Relaxed structures from a DFT study of the reaction O-H* + SiMe3(OEt) → O-SiMe3* + EtOH (first ligand exchange) on hydroxylated α-Al2O3(0001), with 15.3 bridging OH per nm²

They can include metastable forms and reference structures, such as a clean host or a free molecule. Learned potentials proposed many of the starting structures, and made any amorphous part.

A slab (Al49C3H29O84Si), relaxed in r2SCAN+rVV10 with the first 35 atoms held:
166
Lattice="12.5758 0 0 -6.2879 10.891 0 0 0 25" pbc="T T F"
Al 0.001 0 6
Al 8.085 1.556 6
Al 3.594 3.112 6
Al -0.897 4.668 6
Al 7.187 6.224 6
Al 2.696 7.78 6
Al -1.796 9.335 6
O 11.002 0.59 6.137
O 1.299 1.069 6.137
O 3.871 1.453 6.137
O 6.511 2.146 6.137
O 9.383 2.625 6.137
O -0.621 3.009 6.137
O 2.019 3.702 6.137
O 4.892 4.181 6.137
O 7.464 4.565 6.137
O -2.472 5.258 6.137
O 0.401 5.737 6.137
O 2.972 6.121 6.137
O 5.612 6.814 6.137
O -4.091 7.293 6.137
O -1.519 7.677 6.137
O 1.121 8.369 6.137
O 3.994 8.848 6.137
O 6.565 9.233 6.137
O -3.37 9.925 6.137
O -0.498 10.404 6.137
O 2.074 10.789 6.137
Al 5.391 1.038 7.002
Al 0.899 2.594 7.002
Al 8.984 4.149 7.002
Al 4.492 5.705 7.002
Al 0.001 7.261 7.002
Al -4.491 8.817 7.002
Al 3.594 10.373 7.002
Al 2.696 0.518 7.278
Al 10.78 2.075 7.28
Al 6.289 3.63 7.28
Al 1.797 5.188 7.283
Al -2.693 6.742 7.28
Al 5.389 8.3 7.283
Al 0.901 9.854 7.28
O 4.278 0.063 8.277
O 6.79 0.561 8.276
O 9.598 0.936 8.277
O -0.214 1.622 8.277
O 2.299 2.114 8.273
O 5.106 2.489 8.278
O 7.867 3.18 8.282
O 10.38 3.672 8.275
O 0.617 4.047 8.279
O 3.376 4.736 8.284
O 5.888 5.226 8.277
O 8.697 5.6 8.279
O -1.11 6.286 8.282
O 1.405 6.782 8.286
O 4.201 7.152 8.291
O 6.969 7.845 8.277
O -3.09 8.337 8.273
O -0.277 8.709 8.279
O 2.475 9.403 8.282
O 4.992 9.895 8.275
O -4.772 10.269 8.276
Al 3.592 3.11 9.144
Al -0.896 4.662 9.148
Al 7.182 6.225 9.145
Al -1.789 9.329 9.144
Al 0.001 0 9.151
Al 8.088 1.556 9.151
Al 2.694 7.788 9.172
Al 5.393 1.032 9.606
Al 0.896 2.593 9.61
Al 8.979 4.154 9.61
Al 4.482 5.708 9.616
Al 0.008 7.256 9.616
Al -4.491 8.82 9.604
Al 3.592 10.376 9.614
O -0.63 3.235 10.448
O 6.569 9.467 10.449
O 8.361 0.128 10.461
O 11.188 0.487 10.461
O 1.117 0.965 10.464
O 3.871 1.662 10.457
O 6.693 2.036 10.464
O 9.192 2.528 10.468
O 2.21 3.577 10.46
O 4.703 4.074 10.468
O 7.456 4.795 10.471
O -2.287 5.148 10.465
O 0.228 5.639 10.488
O 2.961 6.325 10.514
O 5.797 6.706 10.463
O 8.305 7.187 10.453
O -1.518 7.894 10.456
O 1.312 8.236 10.489
O 3.801 8.742 10.457
O -3.18 9.806 10.46
O -0.674 10.295 10.457
Al 2.697 0.496 11.383
Al 10.779 2.08 11.384
Al 6.283 3.633 11.373
Al 1.809 5.163 11.424
Al -2.693 6.74 11.38
Al 5.396 8.334 11.378
Al 0.919 9.847 11.382
Al -0.015 0.034 11.728
Al 8.057 1.587 11.726
Al 3.566 3.079 11.704
Al -0.915 4.691 11.715
Al 7.175 6.267 11.706
Al -1.805 9.348 11.708
Al 2.697 7.765 11.771
O 0.631 4.195 12.519
O -0.265 8.871 12.547
O 6.94 0.443 12.61
H 4.84 0.579 12.639
O 9.599 1.124 12.567
O -0.419 1.559 12.621
O 2.446 1.966 12.608
H 0.331 2.177 12.629
O 5.122 2.658 12.552
O 7.641 3.124 12.622
O -2.04 3.569 12.608
H 8.398 3.734 12.648
O 3.162 4.569 12.642
O 5.989 5.171 12.62
O 8.697 5.768 12.567
O -1.318 6.214 12.625
H -0.596 6.865 12.62
O 4.273 7.458 12.591
O 6.788 7.788 12.598
O -2.935 8.221 12.599
H 7.536 8.407 12.631
O 2.292 9.326 12.607
O 5.127 9.819 12.573
H 3.065 9.916 12.629
O -4.763 10.422 12.557
O -2.207 10.863 12.622
H 3.976 5.082 12.669
O 1.656 6.658 12.819
H 4.685 6.654 12.915
H 7.334 0.159 13.439
H 2.84 1.681 13.435
H -1.653 3.277 13.437
H 0.812 4.341 13.446
H 6.38 4.878 13.449
H -2.556 7.947 13.437
H 5.376 9.448 13.422
H 9.78 1.349 13.478
H 5.305 2.841 13.472
H 8.856 6.046 13.469
H -0.128 9.143 13.455
H -4.599 10.652 13.471
Si 1.707 6.634 14.475
H 3.995 5.721 14.911
H 1.282 9.059 14.879
H -0.26 5.116 14.953
H 3.985 7.483 15.067
H -0.22 8.111 15.127
H 1.272 4.215 15.171
C 0.783 5.19 15.269
C 3.41 6.577 15.254
C 0.866 8.123 15.258
H 0.775 5.41 16.341
H 3.277 6.47 16.335
H 1.052 8.092 16.335

A slab (Al49C3H29O84Si), relaxed in r2SCAN+rVV10 with the first 35 atoms held:
166
Lattice="12.5758 0 0 -6.2879 10.891 0 0 0 25" pbc="T T F"
Al 0.001 0 6
Al 8.085 1.556 6
Al 3.594 3.112 6
Al -0.897 4.668 6
Al 7.187 6.224 6
Al 2.696 7.78 6
Al -1.796 9.335 6
O 11.002 0.59 6.137
O 1.299 1.069 6.137
O 3.871 1.453 6.137
O 6.511 2.146 6.137
O 9.383 2.625 6.137
O -0.621 3.009 6.137
O 2.019 3.702 6.137
O 4.892 4.181 6.137
O 7.464 4.565 6.137
O -2.472 5.258 6.137
O 0.401 5.737 6.137
O 2.972 6.121 6.137
O 5.612 6.814 6.137
O -4.091 7.293 6.137
O -1.519 7.677 6.137
O 1.121 8.369 6.137
O 3.994 8.848 6.137
O 6.565 9.233 6.137
O -3.37 9.925 6.137
O -0.498 10.404 6.137
O 2.074 10.789 6.137
Al 5.391 1.038 7.002
Al 0.899 2.594 7.002
Al 8.984 4.149 7.002
Al 4.492 5.705 7.002
Al 0.001 7.261 7.002
Al -4.491 8.817 7.002
Al 3.594 10.373 7.002
Al 2.696 0.518 7.279
Al 10.78 2.075 7.28
Al 6.288 3.631 7.28
Al 1.797 5.189 7.283
Al -2.694 6.742 7.28
Al 5.388 8.3 7.283
Al 0.9 9.854 7.281
O 4.278 0.062 8.278
O 6.789 0.561 8.276
O 9.599 0.936 8.276
O -0.214 1.623 8.28
O 2.298 2.114 8.272
O 5.105 2.488 8.276
O 7.867 3.18 8.282
O 10.381 3.671 8.276
O 0.615 4.047 8.28
O 3.375 4.737 8.285
O 5.889 5.227 8.277
O 8.697 5.6 8.278
O -1.109 6.286 8.284
O 1.405 6.781 8.287
O 4.201 7.152 8.29
O 6.968 7.846 8.278
O -3.091 8.336 8.274
O -0.278 8.71 8.278
O 2.476 9.402 8.282
O 4.992 9.896 8.275
O -4.773 10.268 8.276
Al 3.591 3.111 9.14
Al 7.182 6.225 9.144
Al -1.791 9.329 9.145
Al 0.001 0.001 9.153
Al 8.089 1.555 9.15
Al -0.898 4.662 9.15
Al 2.694 7.789 9.171
Al 5.392 1.032 9.606
Al 0.895 2.593 9.611
Al 8.977 4.153 9.61
Al 4.481 5.709 9.618
Al 0.009 7.254 9.617
Al -4.493 8.821 9.605
Al 3.594 10.377 9.613
O 8.36 0.134 10.453
O 11.188 0.489 10.463
O 1.116 0.964 10.465
O 3.868 1.66 10.454
O 6.691 2.036 10.464
O 9.192 2.529 10.468
O -0.623 3.238 10.46
O 2.202 3.578 10.461
O 4.705 4.069 10.458
O 7.453 4.796 10.47
O -2.287 5.147 10.459
O 0.233 5.638 10.495
O 2.965 6.331 10.517
O 5.79 6.708 10.471
O 8.302 7.187 10.45
O -1.515 7.898 10.457
O 1.309 8.236 10.486
O 3.808 8.741 10.454
O 6.568 9.467 10.452
O -3.179 9.805 10.46
O -0.674 10.294 10.463
Al 2.697 0.493 11.384
Al 10.778 2.082 11.388
Al 6.28 3.632 11.371
Al 1.813 5.17 11.431
Al -2.696 6.74 11.373
Al 5.396 8.336 11.388
Al 0.92 9.849 11.374
Al -0.015 0.037 11.73
Al 8.054 1.589 11.725
Al 3.565 3.075 11.694
Al -0.915 4.694 11.719
Al 7.173 6.267 11.706
Al -1.803 9.345 11.712
Al 2.705 7.773 11.769
O 5.119 2.657 12.549
O 6.944 0.442 12.615
H 4.836 0.583 12.641
O 9.597 1.126 12.566
O -0.42 1.56 12.625
O 2.443 1.966 12.602
H 0.332 2.175 12.642
O 7.637 3.127 12.619
O -2.044 3.572 12.606
H 8.393 3.739 12.644
O 0.628 4.222 12.567
O 3.165 4.568 12.605
O 5.982 5.172 12.618
O 8.694 5.765 12.562
O -1.332 6.22 12.6
H -0.609 6.867 12.624
O 4.269 7.468 12.633
O 6.789 7.788 12.599
O -2.944 8.223 12.592
H 7.539 8.405 12.63
O -0.265 8.868 12.577
O 2.297 9.347 12.562
O 5.127 9.822 12.577
H 3.064 9.944 12.593
O -4.763 10.422 12.558
O -2.207 10.862 12.623
H 3.982 5.072 12.677
O 1.673 6.68 12.827
H 4.68 6.634 12.877
H 7.369 0.148 13.425
H 2.827 1.691 13.438
H -1.671 3.286 13.443
H -2.579 7.948 13.436
H 5.368 9.451 13.428
H 9.781 1.334 13.481
H 5.298 2.844 13.47
H 0.792 4.418 13.489
H 6.364 4.879 13.451
H 8.865 6.027 13.466
H -0.144 9.198 13.468
H -4.596 10.645 13.472
Si 1.737 6.706 14.486
H 4.073 5.923 14.939
H -0.186 5.09 15.036
H -0.716 6.754 15.003
H 2.973 8.816 14.961
H 1.244 9.131 15.024
H 2.939 4.577 15.077
C 3.071 5.641 15.271
C 0.127 6.112 15.264
C 2.013 8.393 15.257
H 0.271 6.166 16.347
H 2.014 8.249 16.342
H 3.028 5.807 16.352

A slab (Al49C3H29O84Si), relaxed in r2SCAN+rVV10 with the first 35 atoms held:
166
Lattice="12.5758 0 0 -6.2879 10.891 0 0 0 25" pbc="T T F"
Al 0.001 0 6
Al 8.085 1.556 6
Al 3.594 3.112 6
Al -0.897 4.668 6
Al 7.187 6.224 6
Al 2.696 7.78 6
Al -1.796 9.335 6
O 11.002 0.59 6.137
O 1.299 1.069 6.137
O 3.871 1.453 6.137
O 6.511 2.146 6.137
O 9.383 2.625 6.137
O -0.621 3.009 6.137
O 2.019 3.702 6.137
O 4.892 4.181 6.137
O 7.464 4.565 6.137
O -2.472 5.258 6.137
O 0.401 5.737 6.137
O 2.972 6.121 6.137
O 5.612 6.814 6.137
O -4.091 7.293 6.137
O -1.519 7.677 6.137
O 1.121 8.369 6.137
O 3.994 8.848 6.137
O 6.565 9.233 6.137
O -3.37 9.925 6.137
O -0.498 10.404 6.137
O 2.074 10.788 6.137
Al 5.39 1.038 7.002
Al 0.899 2.594 7.002
Al 8.984 4.149 7.002
Al 4.492 5.705 7.002
Al 0.001 7.261 7.002
Al -4.49 8.817 7.002
Al 3.594 10.373 7.002
Al 2.695 0.519 7.279
Al 10.78 2.075 7.28
Al 6.289 3.631 7.28
Al 1.798 5.188 7.283
Al -2.694 6.742 7.281
Al 5.39 8.298 7.282
Al 0.899 9.854 7.28
O 4.276 0.065 8.277
O 6.79 0.56 8.276
O 9.598 0.933 8.278
O -0.215 1.622 8.278
O 2.298 2.115 8.275
O 5.107 2.489 8.278
O 7.869 3.177 8.28
O 10.381 3.672 8.276
O 0.617 4.048 8.28
O 3.376 4.736 8.285
O 5.89 5.225 8.274
O 8.7 5.601 8.278
O -1.111 6.287 8.283
O 1.401 6.784 8.285
O 4.202 7.153 8.289
O 6.971 7.845 8.277
O -3.091 8.338 8.275
O -0.28 8.711 8.28
O 2.475 9.401 8.283
O 4.992 9.894 8.277
O -4.774 10.269 8.277
Al 0.002 0 9.149
Al 3.594 3.11 9.149
Al -0.896 4.664 9.149
Al 7.184 6.221 9.148
Al -1.792 9.334 9.144
Al 8.087 1.555 9.15
Al 2.692 7.784 9.166
Al 5.391 1.038 9.608
Al 0.899 2.596 9.611
Al 8.982 4.151 9.61
Al 4.483 5.706 9.618
Al 0.001 7.259 9.615
Al -4.492 8.818 9.607
Al 3.591 10.372 9.611
O -0.628 3.235 10.449
O 8.362 0.121 10.463
O 11.187 0.479 10.465
O 1.113 0.966 10.465
O 3.873 1.672 10.461
O 6.697 2.033 10.467
O 9.198 2.522 10.465
O 2.212 3.584 10.462
O 4.711 4.075 10.464
O 7.465 4.788 10.463
O -2.285 5.148 10.466
O 0.225 5.643 10.488
O 2.95 6.338 10.5
O 5.804 6.699 10.453
O 8.299 7.189 10.461
O -1.523 7.898 10.457
O 1.304 8.246 10.49
O 3.8 8.741 10.46
O 6.565 9.459 10.456
O -3.187 9.814 10.462
O -0.681 10.3 10.457
Al 2.695 0.516 11.383
Al 10.783 2.077 11.381
Al 6.294 3.63 11.384
Al 1.808 5.168 11.417
Al -2.699 6.742 11.381
Al 5.394 8.302 11.368
Al 0.905 9.852 11.384
Al 12.553 0.021 11.722
Al 8.065 1.576 11.722
Al 3.582 3.119 11.714
Al -0.917 4.694 11.717
Al 7.163 6.246 11.718
Al -1.819 9.357 11.707
Al 2.674 7.781 11.759
O 0.632 4.201 12.515
O 4.257 7.32 12.505
O -0.279 8.881 12.546
O 6.942 0.44 12.609
H 4.825 0.597 12.644
O 9.609 1.106 12.565
O -0.419 1.547 12.621
O 2.453 1.996 12.612
H 0.339 2.155 12.628
O 5.122 2.649 12.564
O 7.666 3.098 12.627
O -2.035 3.562 12.611
H 8.421 3.711 12.648
O 3.18 4.629 12.625
O 6.045 5.111 12.615
H 3.921 5.256 12.644
O 8.706 5.769 12.565
O -1.319 6.217 12.628
H -0.597 6.866 12.615
O 6.769 7.77 12.619
O -2.944 8.226 12.601
H 7.524 8.382 12.643
O 2.284 9.323 12.631
O 5.138 9.782 12.599
H 3.046 9.928 12.644
O -4.767 10.435 12.563
O -2.216 10.873 12.623
O 1.627 6.683 12.819
H 7.336 0.158 13.438
H 2.858 1.7 13.431
H -1.638 3.266 13.434
H 0.831 4.323 13.441
H 6.462 4.816 13.429
H 4.484 7.427 13.426
H -2.561 7.951 13.436
H -0.158 9.169 13.45
H 5.512 9.478 13.429
H 9.778 1.359 13.472
H 5.284 2.911 13.47
H 8.869 6.034 13.47
H -4.602 10.687 13.471
Si 1.655 6.67 14.468
H 4.076 6.12 14.914
H -0.103 4.945 15.037
H -0.426 7.964 15.044
H 1.013 9.028 14.983
H 1.529 4.207 15.102
H 3.76 7.865 15.142
C 0.95 5.12 15.279
C 3.35 6.857 15.264
C 0.641 8.039 15.263
H 3.226 6.706 16.34
H 0.751 7.952 16.348
H 0.994 5.303 16.356

A slab (Al49C3H29O84Si), relaxed in r2SCAN+rVV10 with the first 35 atoms held:
166
Lattice="12.5758 0 0 -6.2879 10.891 0 0 0 25" pbc="T T F"
Al 0.001 0 6
Al 8.085 1.556 6
Al 3.594 3.112 6
Al -0.897 4.668 6
Al 7.187 6.224 6
Al 2.696 7.78 6
Al -1.796 9.335 6
O 11.002 0.59 6.137
O 1.299 1.069 6.137
O 3.871 1.453 6.137
O 6.511 2.146 6.137
O 9.383 2.625 6.137
O -0.621 3.009 6.137
O 2.019 3.702 6.137
O 4.892 4.181 6.137
O 7.464 4.565 6.137
O -2.472 5.258 6.137
O 0.401 5.737 6.137
O 2.972 6.121 6.137
O 5.612 6.814 6.137
O -4.091 7.293 6.137
O -1.519 7.677 6.137
O 1.121 8.369 6.137
O 3.994 8.848 6.137
O 6.565 9.233 6.137
O -3.37 9.925 6.137
O -0.498 10.404 6.137
O 2.074 10.788 6.137
Al 5.39 1.038 7.002
Al 0.899 2.594 7.002
Al 8.984 4.149 7.002
Al 4.492 5.705 7.002
Al 0.001 7.261 7.002
Al -4.49 8.817 7.002
Al 3.594 10.373 7.002
Al 2.695 0.518 7.284
Al 10.78 2.071 7.281
Al 6.292 3.631 7.28
Al 1.797 5.191 7.282
Al -2.696 6.744 7.275
Al 5.388 8.298 7.283
Al 0.902 9.852 7.28
O 4.274 0.072 8.284
O 6.789 0.557 8.276
O 9.602 0.929 8.277
O -0.212 1.621 8.282
O 2.297 2.125 8.298
O 5.11 2.494 8.289
O 7.871 3.173 8.279
O 10.38 3.667 8.272
O 0.621 4.041 8.288
O 3.38 4.722 8.285
O 5.889 5.219 8.285
O 8.696 5.599 8.274
O -1.128 6.292 8.258
O 1.4 6.783 8.273
O 4.21 7.151 8.279
O 6.971 7.845 8.281
O -3.096 8.343 8.276
O -0.29 8.716 8.273
O 2.482 9.397 8.277
O 4.996 9.892 8.277
O -4.774 10.273 8.282
Al 8.094 1.545 9.149
Al -0.912 4.672 9.131
Al 0 0 9.153
Al 3.602 3.113 9.155
Al 7.192 6.222 9.151
Al 2.699 7.779 9.18
Al -1.801 9.338 9.152
Al 5.398 1.032 9.612
Al 0.899 2.603 9.626
Al 8.976 4.138 9.607
Al 4.495 5.708 9.609
Al -0.015 7.282 9.591
Al -4.494 8.816 9.614
Al 3.595 10.35 9.616
O 0.147 5.632 10.389
O 2.976 6.303 10.448
O -1.531 7.905 10.447
O 1.305 8.245 10.445
O 8.366 0.107 10.461
O 11.192 0.468 10.468
O 1.12 0.976 10.48
O 3.866 1.684 10.461
O 6.71 2.028 10.457
O 9.201 2.508 10.463
O -0.629 3.221 10.461
O 2.221 3.625 10.55
O 4.698 4.094 10.522
O 7.468 4.783 10.461
O -2.308 5.134 10.46
O 5.808 6.692 10.465
O 8.305 7.187 10.466
O 3.804 8.727 10.466
O 6.568 9.456 10.468
O -3.187 9.815 10.472
O -0.682 10.297 10.468
Al 1.662 5.265 11.305
Al 2.699 0.513 11.383
Al 10.778 2.055 11.386
Al 6.324 3.624 11.382
Al -2.677 6.741 11.383
Al 5.371 8.285 11.376
Al 0.92 9.824 11.381
Al 12.553 0.008 11.729
Al 8.072 1.549 11.721
Al 3.615 3.107 11.73
Al -0.952 4.657 11.705
Al 7.181 6.248 11.723
Al -1.806 9.348 11.727
Al 2.599 7.68 11.811
O 5.174 2.604 12.515
O 4.24 7.26 12.539
O -0.259 8.867 12.536
O 6.952 0.42 12.609
H 4.856 0.576 12.623
O 9.613 1.075 12.56
O -0.423 1.533 12.634
O 7.687 3.078 12.63
O 10.516 3.533 12.611
O 0.604 4.225 12.552
O 6.093 5.094 12.633
O 8.725 5.772 12.568
O -1.293 6.198 12.598
O 1.59 6.5 12.591
H -0.47 6.731 12.612
O 6.766 7.763 12.628
O -2.923 8.217 12.618
H 7.517 8.38 12.649
O 2.273 9.271 12.638
O 5.138 9.759 12.613
H 3.053 9.85 12.645
O -4.76 10.45 12.576
O -2.208 10.88 12.624
O 2.504 2.018 12.669
H 0.314 2.166 12.671
H 8.46 3.669 12.654
H 3.987 5.376 12.765
O 3.441 4.582 13.02
H 0.74 4.879 13.253
H 7.342 0.107 13.428
H 2.964 1.62 13.415
H 5.416 2.737 13.429
H -1.641 3.269 13.434
H 6.551 4.779 13.417
H 4.383 7.523 13.448
H -2.499 7.915 13.426
H 5.532 9.46 13.436
H 9.786 1.32 13.468
H 8.883 6.042 13.472
H -0.009 8.931 13.456
H -4.608 10.705 13.485
Si 3.26 4.573 14.719
H 1.222 3.142 14.781
H 2.944 6.997 14.934
H 4.341 2.337 15.189
H 5.546 3.639 15.222
H 0.839 4.808 15.246
H 4.663 6.572 15.213
C 1.59 4.018 15.315
C 3.626 6.27 15.381
C 4.509 3.383 15.459
H 1.7 3.763 16.374
H 4.417 3.442 16.548
H 3.461 6.265 16.462
